Relaxed structures from a DFT study of these cases:
- an O vacancy with added H near the interface of amorphous Al2O3 on amorphous InGaZnO4
- an O vacancy near the interface of amorphous Al2O3 on amorphous InGaZnO4

They can include metastable forms and reference structures, such as a clean host or a free molecule. Learned potentials proposed many of the starting structures, and made any amorphous part.

A periodic cell (Al52Ga20HIn20O157Zn20, charge +3), relaxed in r2SCAN:
270
Lattice="11 0 0 0 11 0 0 0 25.6374" pbc="T T T"
O 0.308 9.88 0.115
In 2.521 3.914 0.596
Zn 3.653 0.556 0.773
Ga 8.222 3.477 0.762
O 5.741 7.252 0.819
Zn 7.167 0.436 0.921
In 9.518 8.875 0.857
O 8.843 5.143 1.12
Ga 5.684 5.357 1.085
In 10.907 6.051 1.067
O 1.369 7.708 1.127
O 3.835 5.395 1.244
In 3.525 7.522 1.162
O 6.189 3.284 1.27
O 3.321 9.811 1.644
O 0.449 0.854 1.687
Zn 0.065 2.791 1.734
O 3.138 2.201 1.758
Zn 1.427 9.739 1.828
O 9.184 2.39 1.872
O 8.646 10.497 1.916
O 0.909 4.45 2.143
O 5.847 0.351 2.421
O 9.611 7.408 2.389
Ga 5.757 2.182 2.687
Ga 10.12 0.248 2.82
O 6.319 5.543 2.898
Zn 8.364 5.783 3.004
O 4.187 7.645 3.161
O 0.182 9.678 3.348
Ga 2.752 2.026 3.55
In 4.084 9.825 3.618
O 0.983 6.66 3.677
Zn 8.909 2.813 3.796
O 7.13 2.139 3.919
Ga 10.653 7.91 3.88
O 4.521 2.698 3.967
Ga 1.226 4.835 4
Zn 4.921 4.726 4.055
O 2.745 0.348 4.225
In 7.17 10.97 4.242
O 9.951 1.216 4.34
O 1.365 2.952 4.304
O 9.37 4.589 4.253
In 5.964 7.319 4.321
Zn 2.775 7.059 4.361
O 5.878 9.379 4.497
O 3.105 5.115 4.597
O 7.871 6.863 4.968
Zn 1.342 10.144 4.974
O 2.768 8.823 5.132
O 8.601 10.027 5.408
Ga 5.607 2.483 5.615
O 6.111 4.27 5.59
O 10.568 8.148 5.672
Zn 0.094 3.043 5.832
O 6.384 0.895 5.98
In 8.28 4.947 5.993
O 0.823 4.963 5.955
O 4.923 6.826 6.122
In 9.669 0.53 6.367
In 2.739 4.182 6.545
O 4.015 2.418 6.647
In 8.594 8.228 6.562
O 9.424 2.66 6.691
Zn 0.231 6.621 6.739
O 0.728 10.79 6.709
In 3.789 8.341 6.939
Zn 2.657 0.961 7.114
O 1.406 2.607 7.274
O 4.058 10.423 7.313
Zn 5.634 5.448 7.399
O 9.36 6.332 7.365
O 1.676 7.742 7.606
In 6.3 10.838 7.72
O 7.397 4.465 7.828
O 6.991 8.831 7.792
Ga 0.767 9.366 7.921
O 8.419 0.44 8.083
O 4 4.564 8.149
In 8.082 2.571 8.462
O 6.049 1.909 8.63
Ga 4.37 2.728 8.622
O 10.065 9.067 8.602
In 0.327 3.087 9.009
Zn 8.519 5.545 9.027
O 4.149 8.351 9.05
O 3.28 1.19 9.127
Ga 3.828 10.243 9.231
O 5.915 6.155 9.27
O 1.904 9.789 9.366
O 10.933 1.133 9.567
O 9.462 3.815 9.576
Zn 2.224 7.63 9.585
In 6.278 8.174 9.661
O 5.656 10.425 9.822
In 9.329 10.926 9.937
O 1.843 3.918 10.062
Ga 9.978 7.905 10.114
Zn 1.627 0.526 10.162
O 8.309 7.08 10.222
Ga 4.668 5.296 10.301
O 0.473 6.909 10.331
O 4.587 3.417 10.441
O 8.065 1.533 10.537
Zn 6.11 1.33 10.558
O 3.188 6.426 10.771
Ga 2.96 2.989 11.305
O 9.749 9.384 11.263
In 1.265 5.353 11.583
O 2.218 1.378 11.733
In 9.203 2.841 11.707
O 3.399 9.384 11.809
Zn 7.532 6.28 11.943
O 5.907 8.512 11.942
O 5.44 5.953 11.996
Ga 4.233 7.529 11.958
O 5.202 1.256 12.234
O 0.011 3.644 12.185
Zn 5.023 10.356 12.349
O 8.152 4.544 12.373
O 2.857 4.239 12.616
O 10.126 1.079 12.75
Ga 0.946 1.238 13.036
Ga 9.817 8.956 13.051
O 8.324 7.753 13.219
O 0.582 8.298 13.342
Ga 2.321 9.149 13.311
Zn 4.395 4.938 13.421
O 3.285 7.389 13.509
O 0.584 5.615 13.572
Ga 5.923 2.07 13.676
O 7.779 2.188 13.72
Ga 6.71 8.462 13.728
O 1.526 10.738 13.938
O 5.901 3.877 14.033
Al 0.128 3.973 13.98
Al 7.79 4.051 14.026
O 6.262 10.204 14.058
O 1.039 2.49 14.324
O 9.53 9.982 14.536
Al 0.704 6.995 14.552
In 9.324 1.125 14.752
O 9.501 3.744 14.777
O 7.53 5.544 15.068
O 3.138 9.246 15.145
O 5.804 7.612 15.229
Al 3.644 7.517 15.325
O 5.351 1.478 15.377
O 4.146 5.727 15.37
O 10.261 7.279 15.496
Al 6.218 10.957 15.65
O 1.978 6.794 15.716
Al 1.945 10.434 15.666
Al 5.858 5.704 15.793
O 3.115 3.434 15.873
Al 9.878 8.995 15.947
O 0.711 4.281 15.992
Al 8.738 6.524 15.966
Al 1.484 2.529 16.059
Al 2.442 5.074 16.086
O 7.867 0.345 16.203
O 2.292 0.986 16.33
Al 4.651 2.793 16.413
O 8.274 8.264 16.365
O 0.473 9.652 16.437
O 10.642 1.907 16.532
Al 9.971 3.649 16.595
O 5.809 4.125 16.776
O 5.583 9.774 16.808
Al 6.584 8.244 16.886
O 8.212 2.871 17.148
O 9.096 5.22 17.133
O 3.96 7.662 17.332
O 6.736 6.403 17.363
Al 7.42 4.399 17.454
Al 7.963 1.235 17.725
Al 4.213 9.32 17.815
O 2.731 10.142 17.769
O 4.333 1.951 17.925
O 2.411 5.27 17.877
Al 2.681 1.055 18.142
O 1.639 2.594 18.092
Al 0.988 9.559 18.15
Al 2.781 6.878 18.415
Al 10.952 1.827 18.546
O 10.496 3.638 18.47
O 6.548 0.644 18.64
O 1.371 7.9 18.739
O 6.822 8.537 18.695
O 10.245 9.115 18.745
O 9.361 0.911 18.755
Al 1.319 4.248 18.837
O 0.878 0.216 18.854
Al 7.307 6.85 19.071
O 7.634 4.655 19.203
Al 9.524 4.96 19.285
O 9.044 6.758 19.333
Al 5.137 1.587 19.462
Al 10.692 7.492 19.48
O 0.3 5.68 19.637
O 4.62 9.373 19.62
Al 6.436 10.058 19.695
Al 9.528 10.422 19.678
O 3.361 0.918 19.904
O 3.623 6.661 19.974
O 6.092 6.344 20.304
O 0.554 1.989 20.434
O 2.309 4.136 20.425
O 5.894 2.917 20.519
O 8.015 10.223 20.48
Al 6.528 4.598 20.58
Al 1.03 0.261 20.71
Al 4.957 7.771 20.684
O 5.607 0.413 20.86
O 2.122 9.787 20.892
Al 3.837 10.521 20.932
O 9.639 4.466 20.98
O 10.449 10.534 21.136
Al 3.066 5.536 21.223
O 10.876 7.688 21.262
Al 1.492 2.959 21.483
O 6.233 8.778 21.479
Al 0.072 5.579 21.572
Al 1.698 8.212 21.736
Al 6.587 1.681 21.855
O 1.745 6.38 21.989
O 3.669 8.15 21.987
Al 7.592 9.678 22.084
O 8.183 2.369 22.285
O 7.131 4.866 22.258
O 4.362 4.885 22.408
O 2.792 2.342 22.52
Al 8.83 4.307 22.509
O 1.079 0.481 22.571
O 0.671 4.036 22.571
O 3.952 10.864 22.796
O 9.824 5.955 22.909
Al 10.636 10.42 22.889
O 7.004 0.097 23.025
O 9.056 9.118 22.988
Al 4.09 3.267 23.134
Al 10.164 7.662 23.099
O 5.57 2.3 23.217
O 0.708 8.842 23.256
Al 2.554 0.776 23.361
Al 5.887 5.416 23.372
Al 4.189 8.255 23.623
O 5.618 7.084 23.746
Al 5.425 0.027 23.859
Al 8.804 1.869 23.863
O 9.448 3.571 24.08
O 10.02 0.591 24.18
Al 0.195 3.918 24.258
H 8.326 9.056 24.329
O 5.261 9.384 24.501
O 2.872 8.025 24.729
O 3.974 3.244 24.867
O 6.22 4.62 24.908
O 2.247 0.497 25.022
O 10.419 7.545 24.998
Al 1.115 8.355 25.041
Al 5.762 2.73 25.115
Al 6.293 8.085 25.085
O 7.636 2.061 25.229
O 1.048 5.135 25.175
O 7.847 8.879 25.21
O 0.627 2.567 25.343
O 5.377 0.903 25.415
Al 0.513 0.739 25.484

A periodic cell (Al52Ga20HIn20O157Zn20, charge +3), relaxed in r2SCAN:
270
Lattice="11 0 0 0 11 0 0 0 25.6374" pbc="T T T"
O 0.27 9.914 0.183
In 2.545 3.925 0.589
Zn 3.661 0.522 0.758
Ga 8.252 3.402 0.824
O 5.722 7.283 0.8
In 9.463 8.926 0.924
Zn 7.008 10.946 0.894
In 10.893 6.058 1.02
O 8.869 5.096 1.128
Ga 5.706 5.388 1.062
O 1.352 7.718 1.125
O 3.855 5.402 1.247
In 3.511 7.521 1.165
O 6.229 3.263 1.28
O 3.309 9.789 1.64
O 3.182 2.18 1.723
O 0.502 0.863 1.764
O 9.289 2.373 1.918
Zn 0.158 2.813 1.862
Zn 1.424 9.73 1.879
O 0.955 4.523 2.11
O 8.642 10.494 2.179
O 5.755 0.224 2.408
O 9.644 7.399 2.395
Ga 5.775 2.069 2.612
Ga 10.168 0.296 2.93
O 6.358 5.559 2.868
Zn 8.399 5.764 2.998
O 4.233 7.651 3.151
O 0.214 9.688 3.411
Ga 2.815 1.994 3.514
In 4.158 9.828 3.598
O 1.052 6.685 3.701
O 7.163 2.005 3.823
Zn 8.876 2.798 3.802
O 4.585 2.649 3.923
Ga 10.691 7.9 3.894
Zn 4.979 4.675 4
Ga 1.293 4.851 3.967
O 1.371 2.934 4.13
O 2.808 0.338 4.243
In 7.279 10.89 4.235
O 9.363 4.551 4.278
In 6 7.3 4.321
Zn 2.849 7.047 4.376
O 10.027 1.287 4.471
O 5.937 9.357 4.527
O 3.162 5.078 4.563
O 7.914 6.876 4.97
Zn 1.416 10.117 4.99
O 2.848 8.814 5.141
O 6.183 4.221 5.52
O 8.698 10.019 5.474
Ga 5.669 2.435 5.572
Zn 0.147 2.907 5.684
O 10.604 8.082 5.69
O 0.851 4.889 5.9
O 6.524 0.897 5.987
In 8.281 4.993 5.99
O 4.952 6.778 6.111
In 9.739 0.489 6.5
In 2.777 4.135 6.5
O 4.094 2.383 6.611
In 8.657 8.221 6.613
Zn 0.267 6.542 6.717
O 0.781 10.727 6.717
In 3.838 8.302 6.946
O 9.687 2.604 6.962
Zn 2.732 0.912 7.062
O 1.491 2.523 7.143
O 4.113 10.391 7.312
Zn 5.645 5.412 7.398
O 9.391 6.289 7.385
O 1.716 7.675 7.591
In 6.32 10.806 7.71
O 7.404 4.429 7.8
O 6.989 8.786 7.781
Ga 0.793 9.292 7.903
O 4.006 4.532 8.113
O 8.402 0.4 8.151
In 8.062 2.544 8.492
O 10.072 9.007 8.544
O 6.046 1.878 8.642
Ga 4.377 2.699 8.592
In 0.238 3.029 8.784
Zn 8.516 5.506 9.036
O 3.292 1.157 9.102
O 4.165 8.317 9.053
Ga 3.839 10.212 9.235
O 5.918 6.11 9.274
O 1.918 9.748 9.35
O 10.919 1.088 9.471
O 9.439 3.802 9.608
Zn 2.224 7.592 9.571
In 6.285 8.142 9.655
O 5.663 10.392 9.831
O 1.716 3.856 9.97
In 9.315 10.957 10.021
Zn 1.611 0.518 10.088
Ga 9.962 7.885 10.072
O 8.293 7.062 10.213
Ga 4.657 5.27 10.305
O 0.455 6.894 10.312
O 4.535 3.395 10.411
Zn 6.08 1.303 10.559
O 8.031 1.546 10.569
O 3.17 6.392 10.758
Ga 2.873 2.974 11.209
O 9.731 9.353 11.239
In 1.2 5.304 11.525
O 2.18 1.353 11.684
In 9.195 2.877 11.68
O 3.396 9.366 11.792
Zn 7.503 6.278 11.94
O 5.411 5.925 11.999
Ga 4.21 7.503 11.951
O 5.894 8.477 11.951
O 5.188 1.229 12.238
O 0.004 3.615 12.208
Zn 5.022 10.33 12.336
O 8.129 4.549 12.38
O 2.811 4.209 12.545
O 10.097 1.056 12.691
Ga 0.917 1.24 12.993
Ga 9.801 8.938 13.031
O 8.309 7.741 13.22
O 0.567 8.301 13.319
Ga 2.306 9.153 13.289
Zn 4.34 4.886 13.396
O 0.57 5.61 13.543
O 3.257 7.392 13.502
Ga 5.902 2.055 13.671
O 7.756 2.186 13.729
Ga 6.694 8.45 13.73
O 1.505 10.741 13.913
O 5.865 3.864 14.029
Al 0.117 3.974 13.991
Al 7.762 4.043 14.025
O 6.263 10.195 14.061
O 0.983 2.453 14.325
Al 0.694 6.99 14.518
O 9.511 9.985 14.505
In 9.316 1.127 14.719
O 9.477 3.748 14.778
O 7.499 5.538 15.063
O 3.108 9.248 15.141
O 5.781 7.606 15.23
Al 3.613 7.516 15.313
O 5.341 1.47 15.382
O 4.115 5.722 15.354
O 10.243 7.284 15.455
Al 1.909 10.438 15.642
Al 6.222 10.956 15.65
O 1.949 6.793 15.705
Al 5.827 5.701 15.783
O 3.096 3.429 15.861
Al 8.726 6.524 15.931
Al 9.854 8.996 15.911
O 0.695 4.282 15.956
Al 1.461 2.527 16.051
Al 2.422 5.075 16.077
O 7.873 0.354 16.203
O 2.267 0.983 16.319
O 8.257 8.259 16.35
Al 4.636 2.791 16.404
O 0.435 9.66 16.432
O 10.619 1.923 16.55
Al 9.947 3.665 16.591
O 5.786 4.127 16.776
O 5.572 9.774 16.804
Al 6.567 8.237 16.88
O 9.077 5.243 17.122
O 8.197 2.894 17.163
O 3.928 7.667 17.322
O 6.706 6.401 17.365
Al 7.399 4.425 17.454
Al 7.966 1.25 17.722
Al 4.185 9.328 17.791
O 2.701 10.149 17.771
O 4.315 1.944 17.922
O 2.376 5.282 17.868
Al 2.661 1.062 18.126
O 1.632 2.611 18.075
Al 0.955 9.57 18.143
Al 2.744 6.891 18.406
Al 10.936 1.859 18.532
O 10.497 3.68 18.46
O 6.547 0.655 18.631
O 1.338 7.913 18.739
O 6.811 8.539 18.686
O 0.855 0.236 18.838
O 9.347 0.946 18.787
O 10.237 9.152 18.798
Al 1.314 4.256 18.852
Al 7.293 6.851 19.071
O 7.621 4.691 19.207
Al 9.518 4.983 19.297
O 9.033 6.777 19.353
Al 5.131 1.605 19.455
Al 10.672 7.524 19.519
O 4.593 9.396 19.595
O 0.291 5.708 19.68
Al 6.426 10.062 19.665
Al 9.534 10.467 19.723
O 3.31 0.937 19.916
O 3.587 6.685 19.968
O 6.065 6.363 20.306
O 0.57 2.041 20.397
O 2.321 4.167 20.429
O 5.886 2.938 20.517
O 8.011 10.206 20.489
Al 6.514 4.623 20.588
Al 1.077 0.316 20.659
Al 4.912 7.787 20.657
O 5.596 0.434 20.839
O 2.111 9.807 20.902
Al 3.833 10.544 20.93
O 9.639 4.45 20.978
Al 3.055 5.573 21.244
O 10.462 10.606 21.189
O 10.847 7.78 21.302
O 6.163 8.809 21.435
Al 1.534 2.958 21.481
Al 0.079 5.538 21.588
Al 1.685 8.245 21.748
Al 6.587 1.703 21.847
O 1.714 6.414 21.995
O 3.652 8.152 22.002
Al 7.491 9.691 22.064
O 8.188 2.374 22.273
O 7.14 4.887 22.261
O 4.383 4.962 22.434
O 1.181 0.636 22.5
O 2.867 2.429 22.524
Al 8.83 4.295 22.502
O 0.706 4.032 22.567
O 3.96 10.914 22.781
O 9.839 5.959 22.897
Al 10.826 10.584 22.896
O 6.987 0.111 23.004
Al 10.169 7.66 23.107
O 8.835 8.979 23.082
O 5.595 2.312 23.225
Al 4.154 3.339 23.163
O 0.671 8.948 23.283
Al 2.619 0.879 23.378
Al 5.929 5.495 23.389
Al 4.191 8.258 23.639
Al 5.42 0.067 23.847
O 5.699 7.173 23.758
Al 8.824 1.893 23.858
O 9.503 3.569 24.037
H 8.512 9.157 24.02
O 10.07 0.615 24.162
Al 0.23 3.906 24.257
O 5.211 9.434 24.503
O 2.842 8.04 24.715
O 4.011 3.229 24.889
O 6.206 4.66 24.912
O 2.235 0.479 25.003
O 10.378 7.601 24.992
Al 5.829 2.725 25.132
O 1.065 5.153 25.144
Al 6.314 8.212 25.14
Al 1.091 8.41 25.072
O 7.665 2.122 25.191
O 5.405 0.896 25.424
O 0.665 2.579 25.377
O 7.703 9.245 25.473
Al 0.537 0.766 25.564

A periodic cell (Al52Ga20HIn20O157Zn20, charge +3), relaxed in r2SCAN:
270
Lattice="11 0 0 0 11 0 0 0 25.6374" pbc="T T T"
O 7.58 9.24 -0.001
O 0.265 9.889 0.17
In 2.505 3.892 0.591
Zn 3.638 0.507 0.759
Ga 8.186 3.424 0.847
O 5.649 7.232 0.761
In 9.422 8.938 0.855
Zn 6.884 10.793 0.983
O 8.84 5.114 1.099
Ga 5.651 5.356 1.062
In 10.893 6.059 1.088
O 1.345 7.697 1.115
In 3.494 7.5 1.173
O 6.183 3.256 1.282
O 3.801 5.366 1.273
O 3.288 9.766 1.641
O 0.449 0.845 1.748
O 3.162 2.16 1.732
Zn 0.111 2.786 1.849
O 9.242 2.389 1.903
Zn 1.403 9.71 1.866
O 0.939 4.479 2.108
O 8.624 10.463 2.251
O 5.667 0.216 2.432
O 9.631 7.409 2.376
Ga 5.741 2.057 2.613
O 6.335 5.553 2.86
Ga 10.162 0.253 2.957
Zn 8.374 5.771 2.985
O 4.223 7.639 3.157
O 0.227 9.671 3.422
Ga 2.802 1.976 3.524
In 4.142 9.817 3.602
O 1.026 6.657 3.666
O 7.141 1.976 3.808
Zn 8.855 2.777 3.797
O 4.566 2.646 3.932
Ga 10.671 7.889 3.883
Zn 4.966 4.669 4.006
Ga 1.284 4.828 3.969
O 1.368 2.92 4.148
In 7.291 10.871 4.246
O 2.798 0.326 4.264
O 9.337 4.54 4.256
In 5.991 7.293 4.327
Zn 2.822 7.037 4.364
O 10.016 1.279 4.478
O 5.932 9.351 4.523
O 3.148 5.076 4.567
O 7.909 6.871 4.965
Zn 1.408 10.095 5.005
O 2.84 8.792 5.148
O 6.183 4.206 5.514
O 8.702 10.01 5.502
Ga 5.667 2.421 5.571
Zn 0.14 2.889 5.691
O 10.606 8.064 5.679
O 0.839 4.879 5.898
O 6.54 0.895 5.996
In 8.276 4.986 5.981
O 4.956 6.767 6.119
In 9.737 0.483 6.521
In 2.769 4.124 6.499
O 4.091 2.372 6.611
In 8.661 8.209 6.621
Zn 0.268 6.534 6.718
O 0.78 10.719 6.729
In 3.839 8.291 6.95
O 9.683 2.598 6.971
Zn 2.73 0.902 7.06
O 1.487 2.517 7.153
O 4.115 10.381 7.314
Zn 5.644 5.403 7.403
O 9.389 6.279 7.381
O 1.715 7.666 7.598
In 6.323 10.801 7.716
O 7.402 4.427 7.796
O 6.988 8.78 7.784
Ga 0.793 9.284 7.915
O 4.001 4.526 8.108
O 8.402 0.396 8.175
In 8.059 2.545 8.497
O 10.072 8.994 8.544
O 6.044 1.876 8.641
Ga 4.373 2.695 8.587
In 0.236 3.029 8.793
Zn 8.512 5.507 9.033
O 3.292 1.152 9.102
O 4.168 8.312 9.057
Ga 3.841 10.207 9.238
O 5.921 6.103 9.281
O 1.92 9.743 9.358
O 10.916 1.089 9.484
O 9.436 3.805 9.612
Zn 2.228 7.588 9.576
In 6.286 8.137 9.656
O 5.662 10.392 9.839
O 1.718 3.858 9.975
Zn 1.612 0.518 10.087
Ga 9.963 7.887 10.078
In 9.31 10.972 10.052
O 8.295 7.062 10.215
Ga 4.663 5.266 10.317
O 0.458 6.899 10.322
O 4.54 3.392 10.409
Zn 6.071 1.315 10.559
O 8.024 1.561 10.584
O 3.176 6.392 10.764
Ga 2.878 2.975 11.209
O 9.733 9.354 11.247
In 1.21 5.308 11.53
O 2.18 1.357 11.682
In 9.191 2.893 11.688
O 3.408 9.369 11.79
Zn 7.506 6.288 11.942
O 5.415 5.925 12.006
Ga 4.217 7.504 11.955
O 5.906 8.474 11.956
O 5.193 1.234 12.244
O 0 3.633 12.213
Zn 5.038 10.332 12.328
O 8.13 4.563 12.395
O 2.823 4.21 12.544
O 10.1 1.065 12.693
Ga 0.921 1.251 12.994
Ga 9.811 8.939 13.04
O 8.32 7.742 13.232
O 0.579 8.308 13.323
Ga 2.318 9.162 13.286
Zn 4.346 4.889 13.408
O 3.267 7.399 13.507
O 0.599 5.616 13.554
Ga 5.913 2.064 13.672
O 7.768 2.199 13.737
Ga 6.705 8.455 13.735
O 1.513 10.751 13.907
O 5.872 3.87 14.044
Al 0.121 3.987 13.994
Al 7.769 4.054 14.04
O 6.274 10.2 14.058
O 0.989 2.469 14.324
Al 0.712 7.001 14.524
O 9.525 9.987 14.515
In 9.323 1.127 14.722
O 9.487 3.774 14.785
O 7.509 5.539 15.095
O 3.125 9.264 15.133
O 5.799 7.614 15.24
Al 3.627 7.532 15.318
O 5.348 1.478 15.38
O 4.126 5.735 15.358
O 10.261 7.289 15.465
Al 1.924 10.45 15.633
Al 6.226 10.963 15.646
O 1.964 6.811 15.714
Al 5.833 5.716 15.801
O 3.103 3.442 15.852
Al 8.745 6.53 15.942
Al 9.875 9.002 15.926
Al 1.469 2.541 16.049
O 0.704 4.295 15.974
Al 2.435 5.09 16.077
O 7.875 0.364 16.198
O 2.268 0.993 16.319
Al 4.642 2.802 16.399
O 8.276 8.262 16.361
O 0.46 9.668 16.43
O 10.628 1.936 16.544
Al 9.952 3.671 16.596
O 5.786 4.141 16.794
O 5.589 9.783 16.804
Al 6.586 8.252 16.889
O 9.095 5.254 17.145
O 8.199 2.907 17.151
O 3.952 7.684 17.321
O 6.717 6.412 17.389
Al 7.407 4.437 17.46
Al 7.958 1.263 17.716
Al 4.213 9.342 17.807
O 2.729 10.16 17.774
O 4.31 1.952 17.909
O 2.407 5.297 17.868
Al 2.658 1.068 18.127
O 1.636 2.627 18.071
Al 0.983 9.59 18.142
Al 2.776 6.906 18.407
Al 10.945 1.863 18.525
O 10.491 3.677 18.482
O 6.544 0.667 18.634
O 1.364 7.929 18.738
O 6.834 8.562 18.698
O 0.885 0.26 18.831
O 9.357 0.953 18.751
Al 1.328 4.271 18.834
O 10.248 9.155 18.764
Al 7.311 6.881 19.082
O 7.641 4.673 19.223
Al 9.531 5.012 19.279
O 9.05 6.796 19.334
Al 5.124 1.604 19.437
Al 10.696 7.533 19.484
O 0.315 5.711 19.648
O 4.616 9.398 19.614
Al 6.442 10.072 19.712
Al 9.522 10.471 19.682
O 3.315 0.953 19.911
O 3.633 6.704 19.964
O 6.095 6.373 20.321
O 0.563 2.055 20.412
O 2.348 4.177 20.408
O 5.87 2.93 20.5
O 8.015 10.299 20.5
Al 6.476 4.619 20.557
Al 1.066 0.321 20.681
Al 4.967 7.815 20.68
O 5.571 0.43 20.835
O 2.127 9.815 20.892
Al 3.832 10.559 20.929
O 9.643 4.608 21.028
O 10.486 10.598 21.103
Al 3.094 5.576 21.216
O 10.861 7.685 21.285
O 6.261 8.824 21.439
Al 1.533 2.998 21.461
Al 0.128 5.636 21.578
Al 6.526 1.653 21.849
Al 1.744 8.262 21.759
O 1.778 6.434 21.983
O 3.698 8.18 22.002
Al 7.604 9.723 22.113
O 8.188 2.257 22.214
O 7.136 4.801 22.235
Al 8.73 3.99 22.339
O 4.386 4.941 22.413
O 1.085 0.574 22.539
O 2.804 2.406 22.539
O 0.721 4.102 22.541
O 3.94 10.93 22.781
O 9.104 9.266 22.939
Al 10.629 10.526 22.861
O 6.945 0.128 23.017
O 9.884 6.122 23.018
Al 10.186 7.893 23.064
O 5.584 2.358 23.206
Al 4.11 3.322 23.155
O 0.738 8.929 23.257
Al 2.547 0.83 23.37
Al 5.94 5.45 23.374
O 5.729 7.139 23.727
Al 4.194 8.191 23.651
Al 5.389 0.014 23.867
Al 8.787 1.847 23.881
O 9.516 3.542 23.892
H 10.012 5.926 23.957
O 10.047 0.637 24.199
Al 0.243 3.819 24.219
O 5.178 9.387 24.507
O 2.836 7.966 24.708
O 3.974 3.23 24.881
O 6.173 4.649 24.915
O 2.222 0.452 25.013
O 10.362 7.62 24.976
O 7.631 2.219 25.146
Al 5.798 2.718 25.116
O 0.937 5.134 25.129
Al 6.304 8.177 25.137
Al 1.093 8.384 25.058
O 5.383 0.888 25.416
O 0.675 2.547 25.363
Al 0.509 0.729 25.539
